Relaxed surfaces of AsSe (P21/c)

Miller indices refer to the conventional cell with roughly a = 6.7 Å, b = 13.8 Å, c = 10.0 Å, beta = 113.6°. A slab's termination, or an adsorbate's site, needn't be the most stable one. Unless it was free, the lattice is the bulk crystal's, which may come from another functional.

A (010) slab (16 As and 16 Se atoms), relaxed in r2SCAN+rVV10:
32
Lattice="6.7549 0 0 2.7502 9.1767 0 0 0 27.2721" pbc="T T F"
Se 2.99 7.07 6.841
Se 6.216 8.346 7.158
As 4.035 8.91 7.918
As 4.042 5.306 8.035
As 6.439 6.245 8.247
Se 3.141 1.896 9.831
As 5.339 0.979 9.963
Se 6.403 3.124 10.033
Se 3.116 5.927 10.146
Se 6.356 7.16 10.447
As 4.153 8.076 10.361
As 3.072 2.971 11.962
As 5.458 3.91 12.085
As 5.463 0.324 12.461
Se 3.291 0.939 13.206
Se 6.525 2.233 13.41
Se 4.522 6.821 13.862
Se 8.043 5.527 14.066
As 3.461 4.913 14.811
As 3.456 8.498 15.187
As 7.825 7.559 15.31
Se 1.604 2.571 16.825
As 6.155 3.487 16.911
Se 5.119 1.339 17.126
Se 4.4 7.712 17.239
As 3.337 5.567 17.309
Se 7.894 6.484 17.441
As 1.686 1.656 19.025
As 6.045 0.718 19.237
As 6.038 4.321 19.354
Se 1.464 3.758 20.114
Se 4.993 2.481 20.431

A (11-1) slab (32 As and 32 Se atoms), relaxed in r2SCAN+rVV10:
64
Lattice="9.58 0 0 -1.9391 15.3154 0 0 0 26.8577" pbc="T T F"
Se 5.576 12.118 6.863
As 7.668 12.815 7.724
As 7.495 5.081 8.637
Se 0.857 6.969 8.672
As 4.25 12.538 8.788
Se 4.625 14.891 8.755
Se 5.608 3.674 8.938
As 3.212 6.723 8.948
As 6.984 14.875 9.127
Se 7.762 11.135 9.405
As 3.823 9.139 9.645
Se 1.698 10.201 9.617
Se 0.799 14.025 9.629
Se 6.618 6.922 9.861
As 3.7 0.793 10.261
As -0.438 4.105 10.362
As 0.421 8.406 10.53
As 5.856 11.807 10.669
Se 3.024 5.664 11.079
Se 7.809 2.349 11.279
As 5.714 3.474 11.308
Se 6.785 13.914 11.306
Se 1.826 1.531 11.535
As 0.568 13.066 11.801
As 6.414 5.865 11.989
Se 3.914 8.934 12.012
As 5.314 0.021 12.116
Se 8.776 5.547 12.229
Se 2.932 12.993 12.191
As 2.044 7.477 12.291
Se 7.523 9.337 12.812
As -0.063 15.142 13.2
As 0.063 10.021 13.658
Se 3.996 0.511 14.046
As -0.105 2.371 14.567
Se 2.743 4.3 14.629
As 6.206 9.826 14.742
Se 6.648 12.17 14.667
Se 7.606 0.914 14.846
As 5.106 3.983 14.869
As -0.568 12.097 15.057
Se 0.113 8.317 15.323
As 5.805 6.374 15.55
Se 3.71 7.499 15.579
Se 2.795 11.25 15.552
Se 8.495 4.184 15.779
As 3.724 13.357 16.189
As 1.518 1.442 16.328
As 2.377 5.743 16.495
As 7.819 9.055 16.597
Se 4.902 2.926 16.996
As 7.696 0.709 17.213
Se -0.799 11.139 17.229
Se -1.698 14.963 17.241
Se 1.818 14.028 17.453
As 2.596 10.288 17.73
As 8.307 3.125 17.91
Se 5.911 6.174 17.919
Se 4.955 10.273 18.103
As 5.33 12.626 18.07
Se 1.082 2.879 18.185
As 4.024 4.767 18.22
As 1.912 12.348 19.133
Se 4.004 13.046 19.995

A (10-1) slab (32 As and 32 Se atoms), relaxed in r2SCAN+rVV10:
64
Lattice="9.58 0 0 0 13.8814 0 0 0 28.4336" pbc="T T F"
Se 7.562 10.671 6.862
As 0.084 11.643 7.346
Se 6.646 0.101 7.377
As 8.999 0.233 7.732
As 3.722 1.903 8.195
As 6.24 11.877 8.424
Se 2.831 13.605 8.506
Se 1.832 3.05 9.063
Se 0.162 10.852 9.584
Se 8.796 0.295 10.109
Se 3.652 10.125 10.139
As 5.362 2.023 10.178
As 7.841 12.01 10.437
As 5.764 9.149 10.626
Se 2.766 6.796 10.667
As 2.621 13.634 10.879
As 5.125 6.672 11.02
Se 4.984 13.801 11.236
As 1.927 2.208 11.287
As 9.466 5.101 11.459
As 2.359 8.895 11.723
Se 4.029 3.225 11.75
Se 8.515 7.264 11.79
Se 7.593 3.895 12.303
Se 5.848 9.981 12.854
Se 4.933 6.623 13.401
Se 9.447 10.666 13.432
As 1.505 4.987 13.459
As 3.971 8.788 13.72
Se 8.562 0.13 13.891
As 1.983 11.655 13.893
As 8.292 7.187 14.164
As 1.346 0.246 14.269
As 7.655 4.714 14.541
Se 1.076 7.071 14.542
As 5.667 1.847 14.713
Se 0.191 3.725 15.001
As 8.133 11.928 14.975
Se 4.705 13.563 15.032
Se 3.79 3.041 15.58
Se 2.045 10.836 16.13
Se 1.123 0.323 16.644
As 7.279 1.954 16.711
Se 5.609 10.166 16.683
As 0.172 12.042 16.974
As 7.711 9.149 17.147
Se 4.654 6.861 17.198
As 4.512 13.613 17.414
As 7.017 6.693 17.554
As 3.874 2.208 17.808
Se 6.872 13.736 17.767
As 1.797 5.069 17.997
Se 5.986 3.184 18.295
Se 0.842 7.236 18.324
As 4.275 8.964 18.256
Se 9.476 3.911 18.85
Se 7.806 9.99 19.371
Se 6.807 6.664 19.928
As 3.398 4.936 20.009
As 5.916 8.843 20.239
As 0.639 7.173 20.702
As 9.554 4.703 21.088
Se 2.992 7.041 21.057
Se 2.076 3.73 21.572

A (12-1) slab (48 As and 48 Se atoms), relaxed in r2SCAN+rVV10 with the first 61 atoms held:
96
Lattice="9.58 0 0 -3.8783 18.978 0 0 0 31.9889" pbc="T T F"
Se 0.872 6.321 11.727
Se 5.569 11.654 11.683
Se 4.877 16.477 11.724
As -1.354 15.514 11.893
As 3.235 5.971 11.951
Se 1.009 15.315 12.259
As -0.432 3.055 12.605
Se 1.851 0.227 12.742
As -1.894 12.039 12.706
Se 7.832 1.079 12.848
Se 6.584 5.869 12.924
As 1.45 17.582 12.878
As 5.715 2.126 13.16
As 3.865 8.027 13.389
Se 2.996 4.284 13.626
Se 1.748 9.075 13.702
As 4.252 11.55 13.672
Se -1.851 9.927 13.808
As -1.984 17.093 13.844
As 0.432 7.098 13.945
Se 4.693 13.816 14.291
As 6.345 4.183 14.599
As -2.525 13.618 14.657
Se 8.708 3.832 14.822
Se 0.824 12.654 14.826
Se 0.133 17.478 14.867
As 5.838 10.258 15.231
As 2.018 5.633 15.342
Se 3.909 7.076 15.573
Se 3.732 17.643 15.709
As 9.502 0.108 15.94
As 1.803 14.461 16.051
Se 7.508 7.241 16.416
Se 2.811 1.909 16.46
Se 6.816 12.065 16.456
As 0.586 11.102 16.626
As 5.174 1.559 16.684
Se 2.948 10.903 16.991
As -2.371 17.621 17.338
As 0.045 7.626 17.439
Se -0.088 14.792 17.475
As 3.389 13.169 17.611
Se 5.893 15.644 17.581
Se 8.523 1.457 17.657
As 3.776 16.692 17.893
As 5.804 3.615 18.122
Se 3.687 4.663 18.435
As 6.191 7.137 18.404
Se 1.057 18.85 18.359
Se 0.088 5.515 18.541
As -0.045 12.68 18.577
As 2.371 2.686 18.678
Se 6.632 9.404 19.024
As 4.406 18.748 19.332
As -0.586 9.205 19.39
Se 2.764 8.242 19.559
Se 2.072 13.066 19.6
Se -2.811 18.398 19.555
As 7.777 5.846 19.964
As 3.957 1.221 20.075
Se 5.848 2.664 20.306
Se 3.68 16.02 6.943
As 5.757 16.491 7.974
As 2.357 15.81 8.9
Se 5.906 14.405 9.099
Se 2.671 18.082 9.555
As 5.028 18.034 9.915
Se -1.113 17.07 10.104
As 3.996 14.624 10.497
Se 5.669 3.069 10.98
As 7.54 4.515 11.213
As -0.14 18.869 11.324
Se 5.708 13.177 20.489
As -1.997 14.647 20.672
As 3.709 10.05 20.813
Se -0.832 7.65 21.181
As 2.569 6.664 21.347
Se 0.883 16.547 21.31
As 3.244 16.153 21.444
Se 4.926 6.529 21.7
As -0.376 13.229 22.07
Se 1.813 10.31 22.232
As 5.314 8.782 22.383
Se -1.656 11.242 22.381
Se -2.979 15.995 22.381
As 5.797 12.258 22.678
As 3.993 18.213 22.81
Se 3 14.502 23.148
Se 5.799 0.332 23.183
As 1.899 8.197 23.318
As 0.541 17.402 23.509
As 6.414 14.339 24.088
Se 3.995 8.592 24.348
Se -0.807 14.037 24.273
As 2.155 15.908 24.87
Se 4.083 17.283 24.995

A (041) slab (64 As and 64 Se atoms), relaxed in r2SCAN+rVV10:
128
Lattice="6.7549 0 0 4.2458 39.244 0 0 0 28.6436" pbc="T T F"
Se 5.241 0.107 6.861
Se 1.714 1.419 6.996
Se 5.693 21.416 7.328
As 4.921 38.556 7.332
As 6.741 19.334 7.795
As 8.09 14.658 7.992
Se 8.919 22.485 8.098
Se 6.527 34.697 8.088
Se 5.865 15.446 8.168
As 2.383 20.129 8.339
Se 9.794 35.857 8.31
As 5.038 1.664 8.648
As 0.679 2.62 8.768
As 7.618 36.677 8.846
Se 2.349 16.614 8.885
As 6.736 22.729 9.007
As 7.467 33.16 9.634
As 9.883 34.036 9.837
As 4.834 38.433 9.91
Se 5.812 19.137 9.984
As 1.44 13.088 10.062
Se 1.29 8.612 10.223
Se 5.146 0.007 10.36
Se 4.509 9.96 10.39
Se 8.523 29.769 10.447
Se 1.632 1.263 10.487
As 5.75 15.68 10.536
As 3.489 7.834 10.685
Se 2.298 20.168 10.721
Se 6.01 13.343 10.948
As 6.848 21.055 10.972
As 9.564 27.709 11.032
As 8.112 16.544 11.058
Se 4.987 30.868 11.18
Se 5.147 3.891 11.415
As 4.036 23.086 11.352
As 7.551 36.28 11.397
As 5.199 28.52 11.55
Se 8.601 24.011 11.568
Se 6.479 34.157 11.557
Se 1.659 5.095 11.676
Se 2.456 14.516 11.663
Se 9.721 35.398 11.788
As 7.824 10.132 12.044
As 6.218 5.911 12.145
As 9.557 31.17 12.066
As 3.452 11.098 12.196
Se 5.123 25.062 12.174
As 6.093 2.403 13.031
Se 8.612 27.641 13.221
As 1.723 3.319 13.267
As 3.398 7.651 13.26
Se 3.995 17.333 13.468
As 4.169 21.596 13.457
Se 4.501 38.281 13.626
Se 1.189 8.439 13.728
Se 7.228 18.607 13.762
Se 4.423 9.721 13.892
As 6.165 16.482 13.941
As 8.549 24.256 13.942
Se 5.103 28.698 13.923
As 9.655 29.596 14.122
Se 3.497 0.162 14.26
As 5.559 36.24 14.269
Se 8.759 21.915 14.383
As 4.187 25.081 14.374
As 6.846 31.725 14.521
As 6.09 5.595 14.703
Se 4.644 32.623 14.72
As 7.952 37.065 14.701
Se 7.832 12.356 14.751
Se 5.027 3.47 14.881
Se 4.311 13.638 14.916
Se 5.245 23.04 15.018
As 1.332 0.481 15.186
Se 1.505 4.744 15.175
As 2.103 14.426 15.383
As 3.777 18.758 15.376
Se 7.889 33.68 15.422
As 6.162 19.674 15.613
As 2.048 10.979 16.447
As 6.037 16.166 16.499
Se 4.623 36.259 16.469
As 4.432 11.946 16.599
As 6.944 30.151 16.578
Se 6.78 25.923 16.855
Se 3.044 7.561 16.98
Se 3.842 16.982 16.967
Se 3.267 27.164 17.086
As 4.547 32.801 17.094
Se 7.9 37.31 17.075
Se 7.109 18.186 17.228
As 8.95 25.041 17.247
As 5.71 38.235 17.292
Se 4.759 30.453 17.464
As 4.143 5.533 17.586
As 6.937 33.612 17.611
As 5.407 1.022 17.672
Se 6.245 8.734 17.696
Se 3.203 1.909 17.922
As 2.011 14.243 17.958
As 6.505 6.397 18.107
Se 3.868 20.814 18.157
Se 7.978 31.552 18.197
Se 7.747 12.117 18.254
Se 7.11 22.07 18.283
Se 4.21 13.465 18.421
As 4.061 8.989 18.581
Se 6.443 2.94 18.66
As 4.912 22.888 18.733
As 6.618 27.285 18.807
As 9.034 28.161 19.01
As 9.765 38.592 19.637
Se 3.151 5.463 19.759
As 8.883 24.644 19.797
As 4.821 19.457 19.876
As 7.217 20.413 19.995
As 3.118 1.948 20.305
Se 6.707 25.464 20.333
Se 6.39 6.631 20.476
Se 7.582 38.836 20.545
Se 3.22 26.624 20.556
As 4.166 7.419 20.651
As 5.514 2.743 20.848
Se 6.562 0.661 21.315
As 4.825 22.766 21.311
Se 3.787 20.658 21.647
Se 7.014 21.971 21.782

A (021) slab (32 As and 32 Se atoms), relaxed in r2SCAN+rVV10:
64
Lattice="6.7549 0 0 -1.2545 23.0118 0 0 0 24.1175" pbc="T T F"
As 1.316 16.683 7.045
Se 5.049 5.628 7.238
Se -0.904 17.398 7.443
Se 1.258 10.382 7.453
As 3.456 9.495 7.656
Se 1.568 6.645 7.789
Se 4.487 11.611 7.989
Se 0.257 0.272 8.099
As 0.043 21.141 8.067
As 5.976 3.702 8.271
Se 2.352 18.322 8.419
As 6.152 7.292 8.548
As 1.434 14.627 8.627
As 1.642 4.464 8.73
As 2.433 21.77 8.792
Se 3.478 1.11 9.108
As 1.053 11.299 9.642
Se -0.741 14.637 9.567
As 5.757 16.999 9.792
As 1.295 1.145 10.053
As 3.371 8.565 10.062
As 3.442 12.169 10.056
Se -0.907 20.449 10.144
Se 4.988 4.098 10.401
Se 2.467 15.576 10.544
As 1.37 17.693 10.506
Se 1.173 9.192 10.764
As 6.07 6.171 10.867
Se 1.481 5.2 10.994
Se 2.344 21.256 11.116
Se 4.416 10.353 11.267
As 0.141 22.06 11.569
As 5.359 0.952 12.548
Se 1.084 12.659 12.851
Se 3.157 1.756 13.001
Se 4.019 17.811 13.123
As -0.569 16.841 13.25
Se 4.327 13.82 13.354
As 4.131 5.319 13.611
Se 3.034 7.435 13.574
Se 0.512 18.914 13.716
Se 6.408 2.562 13.973
As 2.059 10.843 14.061
As 2.13 14.447 14.056
As 4.205 21.867 14.065
As -0.257 6.012 14.325
As 4.447 11.713 14.475
Se 6.242 8.375 14.55
Se 2.022 21.902 15.009
As 3.067 1.242 15.326
As 3.859 18.548 15.388
As 4.066 8.385 15.491
As -0.652 15.72 15.57
Se 3.148 4.69 15.699
As -0.476 19.309 15.846
Se 5.243 22.74 16.018
As 5.457 1.871 16.051
Se 1.013 11.401 16.128
Se 3.933 16.367 16.329
As 2.044 13.516 16.462
Se 6.404 5.614 16.674
Se 4.242 12.63 16.664
Se 0.452 17.384 16.88
As 4.184 6.329 17.073

A (10-2) slab (48 As and 48 Se atoms), relaxed in r2SCAN+rVV10:
96
Lattice="13.212 0 0 0 13.8814 0 0 0 27.9744" pbc="T T F"
As 9.215 1.761 6.944
As 2.609 5.18 6.944
Se 1.898 7.314 7.677
Se 8.504 13.508 7.677
As 11.591 1.845 7.97
As 4.984 5.096 7.97
As 12.01 9.143 7.96
As 5.404 11.679 7.96
As 5.066 0.273 8.638
Se 7.982 2.997 8.551
Se 1.376 3.944 8.551
As 11.672 6.668 8.638
Se 9.919 10.08 8.581
Se 3.313 10.742 8.581
Se 5.073 7.185 9.081
Se 11.68 13.637 9.081
Se 2.838 0.182 9.493
Se 9.444 6.758 9.493
Se 11.153 3.14 9.911
Se 4.547 3.801 9.911
As 2.821 7.261 9.877
Se 13.173 9.979 9.855
Se 6.567 10.843 9.855
As 9.427 13.561 9.877
As 9.063 2.161 10.506
As 2.457 4.779 10.506
As 9.58 8.868 10.6
As 2.974 11.954 10.6
Se 6.072 0.307 10.8
Se 12.678 6.634 10.8
As 11.975 8.794 11.545
As 5.369 12.028 11.545
As 0.815 1.852 11.667
As 7.421 5.089 11.667
Se 6.712 7.247 12.413
Se 0.106 13.575 12.413
As 3.188 1.944 12.647
As 9.794 4.997 12.647
As 3.77 9.173 12.733
As 10.376 11.649 12.733
Se 12.785 3.055 13.317
Se 6.179 3.886 13.317
Se 1.68 10.142 13.335
Se 8.286 10.68 13.335
As 10.01 0.249 13.38
As 3.404 6.691 13.38
Se 9.935 7.092 13.785
Se 3.329 13.73 13.785
Se 7.757 0.152 14.19
Se 1.151 6.789 14.19
Se 2.8 3.201 14.64
Se 9.406 3.739 14.64
As 7.682 7.19 14.594
As 1.076 13.632 14.594
Se 4.907 9.995 14.657
Se 11.513 10.827 14.657
As 0.71 2.233 15.241
As 7.316 4.708 15.241
As 1.292 8.884 15.327
As 7.898 11.938 15.327
Se 10.98 0.306 15.562
Se 4.374 6.635 15.562
As 3.665 8.792 16.307
As 10.271 12.03 16.307
As 5.717 1.854 16.429
As 12.323 5.087 16.429
Se 11.62 7.248 17.174
Se 5.014 13.574 17.174
As 8.112 1.927 17.374
As 1.506 5.014 17.374
As 8.629 9.102 17.469
As 2.023 11.72 17.469
As 1.659 0.321 18.097
Se 4.519 3.038 18.119
Se 11.125 3.903 18.119
As 8.265 6.62 18.097
Se 6.539 10.081 18.063
Se 13.145 10.741 18.063
Se 1.642 7.123 18.482
Se 8.248 13.699 18.482
Se 12.618 0.244 18.894
Se 6.012 6.697 18.894
As 12.626 7.214 19.336
As 6.02 13.609 19.336
Se 7.773 3.139 19.393
Se 1.167 3.802 19.393
Se 9.71 9.938 19.423
Se 3.104 10.884 19.423
As 5.682 2.202 20.015
As 12.288 4.739 20.015
As 6.101 8.785 20.004
As 12.707 12.037 20.004
Se 2.581 0.373 20.297
Se 9.187 6.568 20.297
As 8.477 8.702 21.031
As 1.871 12.12 21.031

A (11-2) slab (48 As and 48 Se atoms), relaxed in r2SCAN+rVV10:
96
Lattice="13.212 0 0 -4.8596 14.6528 0 0 0 28.5573" pbc="T T F"
As 2.163 7.334 6.998
As 2.446 9.912 7.16
Se -0.082 7.107 7.736
As 8.953 12.215 7.871
Se 0.308 10.537 7.969
As 4.33 1.716 8.154
Se 6.901 11.064 8.161
Se -1.226 14.108 8.176
Se 3.153 6.635 9.032
As 6.712 1.475 9.132
As 10.863 4.817 9.224
Se 3.528 10.096 9.257
As -4.654 14.346 9.284
Se -3.057 10.866 9.415
As -0.033 8.732 9.482
Se 1.96 13.795 9.526
Se 3.109 2.371 10.083
As 0.052 4.383 10.069
Se 6.339 13.934 10.059
As -0.285 13.458 10.271
Se 9.647 3.166 10.423
As 2.337 8.394 10.425
As 6.541 11.59 10.453
Se 10.215 6.632 10.612
Se 6.291 2.079 11.391
As 6.813 5.782 11.394
As 8.935 11.43 11.384
Se -3.64 13.731 11.355
Se -0.354 2.575 11.576
As 7.221 8.329 11.598
As 4.206 0.953 11.655
Se 0.22 6.007 11.807
Se 4.594 5.648 12.275
As 0.672 10.684 12.398
As 10.803 3.332 12.502
As 9.172 0.211 12.645
Se 5.182 9.076 12.565
As 11.196 5.882 12.654
Se -1.41 9.558 12.652
Se 3.616 12.579 12.68
Se 7.837 5.001 13.406
As 11.541 0.009 13.624
Se 8.43 8.46 13.644
As 2.506 3.349 13.704
As 0.284 12.836 13.777
As 4.816 7.24 14.045
Se 1.803 9.306 13.979
Se 6.83 12.318 14.053
As 4.903 2.906 14.512
Se -1.971 12.481 14.505
Se 7.917 0.84 14.578
As 4.575 11.963 14.78
Se 1.29 1.686 14.913
As 7.213 6.797 14.853
As -1.822 10.137 14.934
Se 1.883 5.145 15.151
Se 11.129 0.588 15.905
As 11.735 4.264 15.904
As 0.547 9.935 15.913
Se 1.243 12.219 15.877
Se 4.537 1.07 15.992
As -1.084 6.814 16.056
As 4.188 14.115 16.16
Se 5.125 4.498 16.282
Se 9.499 4.139 16.75
As 5.513 9.193 16.903
As 2.498 1.817 16.959
Se 10.073 7.571 16.982
As 2.906 4.364 17.164
Se 3.429 8.067 17.167
Se 8.499 11.067 17.203
As -4.075 13.369 17.173
Se -0.495 3.514 17.945
As 7.382 1.752 18.132
Se 0.072 6.98 18.134
As -1.682 13.209 18.104
As 5.145 11.341 18.287
As 9.668 5.763 18.489
Se 6.61 7.775 18.475
Se -1.479 10.864 18.498
Se 2.9 11.004 19.031
As 9.752 1.414 19.075
Se 7.916 13.933 19.142
Se 6.191 0.05 19.3
As -1.144 5.329 19.334
As 9.513 10.452 19.274
As 3.007 8.671 19.425
Se 6.566 3.511 19.526
As 5.389 8.43 20.403
Se 6.086 10.691 20.382
Se -2.042 13.735 20.396
Se 4.552 14.262 20.588
As -4.094 12.584 20.686
Se 9.801 3.039 20.821
As 7.273 0.234 21.397
As 7.556 2.812 21.559

A (120) slab (48 As and 48 Se atoms), relaxed in r2SCAN+rVV10 with the first 59 atoms held:
96
Lattice="10.0125 0 0 -4.609 18.6013 0 0 0 31.2362" pbc="T T F"
Se 0.59 12.555 11.57
Se 2.168 17.161 11.747
As 6.898 10.286 11.877
As 5.817 4.194 11.988
Se 5.937 15.92 12.117
Se 2.112 1.926 12.294
As 3.509 9.213 12.449
Se 7.118 2.306 12.633
Se 8.241 7.127 12.57
As -1.401 13.301 12.656
As 9.109 3.469 13.252
Se 1.946 5.702 13.439
As 4.22 14.884 13.415
As 1.891 12.128 13.52
Se -0.359 15.219 13.631
As 6.524 5.955 13.746
Se 5.479 9.719 13.705
As -3.112 17.279 13.833
Se 4.931 18.584 14.193
Se 0.473 10.377 14.292
As 3.488 4.404 14.738
As -1.497 11.681 14.651
Se 4.533 0.64 14.78
Se 5.762 13.741 14.853
Se 8.067 4.657 15.046
As 3.512 16.832 14.965
As 1.184 14.076 15.069
As 0.904 6.89 15.233
As -3.208 15.659 15.828
Se 1.771 3.232 15.915
Se 2.894 8.053 15.851
As 6.503 1.146 16.035
Se 7.9 8.433 16.19
Se -0.533 13.04 16.368
As 4.196 6.165 16.497
As 3.115 0.073 16.608
Se 3.235 11.799 16.737
Se 4.814 16.406 16.914
As 0.808 5.092 17.07
Se 5.54 3.006 17.19
As 5.91 9.18 17.276
Se -0.192 16.786 17.253
As 1.798 17.95 17.872
As 1.518 10.763 18.035
Se 9.257 1.581 18.059
As -0.81 8.007 18.14
Se 2.777 5.598 18.325
Se 6.952 11.098 18.251
As 3.822 1.834 18.367
As 4.199 13.158 18.453
Se 2.229 14.463 18.813
Se 7.784 6.255 18.912
As 5.814 7.56 19.271
As 0.787 0.283 19.358
Se -2.777 15.121 19.4
Se 3.06 9.62 19.473
As 0.81 12.711 19.585
Se 5.365 0.536 19.666
As -1.518 9.955 19.689
Se 3.424 16.725 6.973
Se 3.153 1.617 7.476
As 1.387 17.397 7.988
As 1.494 0.537 8.765
Se 4.674 9.764 8.819
As 4.672 16.299 8.939
Se 6.935 0.727 9.019
As 4.159 2.894 9.212
Se 2.227 4.202 9.658
Se 3.26 14.537 9.694
As 1.266 15.792 10.009
As 6.208 8.509 10.12
Se 7.227 4.754 10.158
Se -1.599 17.943 10.157
As 0.803 2.445 10.378
As 3.879 18.231 10.466
As 3.631 10.973 10.572
As 4.095 1.214 11.168
Se 5.597 12.158 11.197
Se 4.49 7.351 11.31
As -0.83 5.271 11.408
As 8.265 2.812 19.861
Se 0.26 3.922 20.481
As 4.08 11.539 20.459
Se 4.437 17.75 20.519
As -0.84 15.662 20.695
Se 6.817 8.888 20.98
As 1.551 2.022 21.099
As 5.816 14.515 21.209
Se 2.086 12.266 21.536
As 8.174 1.008 21.714
Se -1.862 17.487 21.828
Se -2.878 12.668 21.904
As -0.946 13.881 22.56
Se 0.148 1.455 22.93
As -3.579 16.295 22.986
Se -2.037 15.066 24.301

A (110) slab (32 As and 32 Se atoms), relaxed in r2SCAN+rVV10:
64
Lattice="10.0125 0 0 2.7018 15.1994 0 0 0 27.0576" pbc="T T F"
Se 4.717 8.979 6.858
As 3.576 10.631 8.119
Se 3.174 0.831 8.18
Se 5.474 12.032 8.384
As 6.256 8.258 8.51
Se 10.625 12.582 8.71
As 4.16 2.604 9.42
Se 2.213 3.963 9.435
As 8.624 13.594 9.51
As 6.811 10.525 9.638
As 1.526 0.185 9.749
Se 7.213 4.707 9.766
Se 6.941 0.517 9.898
Se 4.541 7.441 9.96
As 3.46 9.507 10.445
As 0.809 2.502 10.673
As 11.9 12.736 10.705
As 9.178 5.58 10.775
Se 8.255 7.706 11.33
Se 5.761 14.711 11.441
Se 5.356 10.483 11.513
As 11.177 15.057 11.607
As 5.818 4.732 11.694
As 4.115 1.622 11.807
As 8.505 12.643 11.901
Se 10.477 11.302 11.964
Se 2.127 2.634 12.649
Se 1.926 6.566 12.636
As 6.534 6.95 12.802
Se 7.134 3.133 12.874
As 9.125 4.429 13.082
Se 9.459 14.444 13.149
Se 3.255 13.433 13.909
As 10.9 8.249 13.976
Se 2.878 9.544 14.184
As 3.479 5.727 14.256
Se 8.086 6.112 14.422
Se 7.886 10.043 14.409
Se 9.548 1.375 15.093
As 1.507 0.035 15.156
As 5.898 11.055 15.251
As 4.195 7.946 15.363
Se 4.657 2.195 15.544
As 11.55 12.82 15.45
Se 6.953 13.166 15.616
Se 1.758 4.971 15.727
As 10.847 7.097 16.283
As 9.203 10.175 16.385
As 10.826 15.141 16.353
As 6.552 3.171 16.613
Se 5.472 5.237 17.097
Se 3.071 12.16 17.16
Se 2.799 7.971 17.292
As 8.487 12.493 17.309
As 3.202 2.153 17.42
As 4.09 14.283 17.547
Se 7.8 8.715 17.623
As 5.853 10.074 17.637
Se 9.4 0.095 18.348
As 3.756 4.419 18.548
Se 4.538 0.646 18.674
As 6.437 2.047 18.939
Se 6.839 11.847 18.877
Se 5.296 3.699 20.2

A (011) slab (32 As and 32 Se atoms), relaxed in r2SCAN+rVV10:
64
Lattice="6.7549 0 0 2.7502 16.6405 0 0 0 30.2297" pbc="T T F"
As 3.978 16.01 6.981
Se 6.982 1.425 7.626
As 6.393 16.366 7.824
Se 5.046 6.836 8.608
Se 3.065 14.718 8.743
Se 3.459 1.884 8.805
As 5.96 4.675 8.973
Se 1.559 7.61 9.498
As 1.285 1.649 9.744
As 1.62 5.237 9.68
Se 6.312 15.182 9.88
As 3.457 10.376 10.311
As 6.133 7.986 10.395
Se 8.039 11.337 10.388
As 4.118 15.833 10.569
Se 4.948 4.368 11.104
Se 4.521 12.234 11.35
As 5.324 0.756 12.037
Se 1.432 5.205 12.059
As 6.024 6.173 12.231
As 3.329 8.705 12.28
Se 3.12 1.352 12.731
As 7.813 11.475 12.759
As 8.211 14.941 12.851
Se 7.881 9.11 13.118
As 3.448 12.108 13.472
Se 6.044 14.633 13.787
Se 6.392 1.864 13.873
Se 4.383 9.978 14.018
As 4.049 4.5 14.58
As 3.066 0.146 14.796
Se 2.525 15.183 14.968
Se 2.976 6.518 15.262
As 6.439 4.915 15.434
As 5.456 0.561 15.65
Se 7.872 11.723 16.212
Se 3.114 3.197 16.357
Se 6.211 7.068 16.443
As 2.053 9.593 16.758
Se 4.374 12.592 17.112
As 4.044 6.76 17.379
Se 6.385 3.709 17.499
As 4.442 10.226 17.471
As 2.172 12.996 17.95
As 6.231 15.528 17.999
As 4.181 4.305 18.193
Se 4.069 16.496 18.17
Se 7.734 9.467 18.88
Se 4.557 0.693 19.125
As 1.383 5.869 19.661
Se 4.216 10.364 19.842
As 6.122 13.715 19.834
As 2.043 11.325 19.919
Se 5.943 6.519 20.35
As 1.466 3.411 20.486
As 3.88 16.464 20.549
Se 3.941 14.091 20.732
As 3.545 0.385 21.257
Se 6.046 3.177 21.424
Se 2.436 6.983 21.487
Se 7.209 14.865 21.622
As 5.862 5.335 22.405
Se 2.523 3.636 22.604
As 1.522 5.691 23.248

A (100) slab (32 As and 32 Se atoms), relaxed in r2SCAN+rVV10:
64
Lattice="10.0125 0 0 0 13.8814 0 0 0 25.6278" pbc="T T F"
Se 2.17 3.026 6.947
Se 7.176 3.915 6.947
Se 8.197 7.262 7.11
Se 3.191 13.56 7.11
As 4.141 1.824 7.494
As 9.147 5.117 7.494
As 0.785 2.203 8.69
As 5.792 4.738 8.69
Se 6.965 0.196 8.785
Se 1.959 6.744 8.785
As 6.556 7.219 8.811
As 1.55 13.603 8.811
Se 2.985 10.078 8.91
Se 7.991 10.744 8.91
As 0.965 8.861 9.252
As 5.972 11.961 9.252
As 4.103 1.929 10.072
As 9.109 5.012 10.072
Se 2.094 3.163 10.428
Se 7.1 3.778 10.428
As 8.489 0.276 10.627
As 3.482 6.664 10.627
Se 8.099 7.103 10.623
Se 3.092 13.719 10.623
As 4.233 9.147 10.705
As 9.239 11.675 10.705
As 0.831 8.807 11.824
As 5.837 12.015 11.824
Se 6.762 0.295 12.275
Se 1.756 6.646 12.275
Se 2.808 10.005 12.408
Se 7.814 10.817 12.408
Se 9.509 3.065 13.22
Se 4.503 3.876 13.22
Se 5.555 7.236 13.353
Se 0.549 13.587 13.353
As 1.474 1.867 13.804
As 6.48 5.074 13.804
As 8.084 2.206 14.923
As 3.078 4.735 14.923
Se 4.218 0.162 15.005
Se 9.225 6.778 15.005
As 3.828 7.217 15.001
As 8.835 13.605 15.001
Se 0.211 10.104 15.2
Se 5.217 10.718 15.2
As 8.214 8.869 15.556
As 3.208 11.953 15.556
As 1.339 1.921 16.376
As 6.345 5.02 16.376
Se 9.332 3.137 16.718
Se 4.326 3.804 16.718
As 5.761 0.278 16.817
As 0.755 6.662 16.817
Se 5.352 7.137 16.843
Se 0.345 13.685 16.843
As 1.519 9.143 16.937
As 6.525 11.679 16.937
As 8.176 8.765 18.133
As 3.17 12.057 18.133
Se 4.12 0.322 18.518
Se 9.126 6.619 18.518
Se 0.135 9.967 18.681
Se 5.141 10.855 18.681
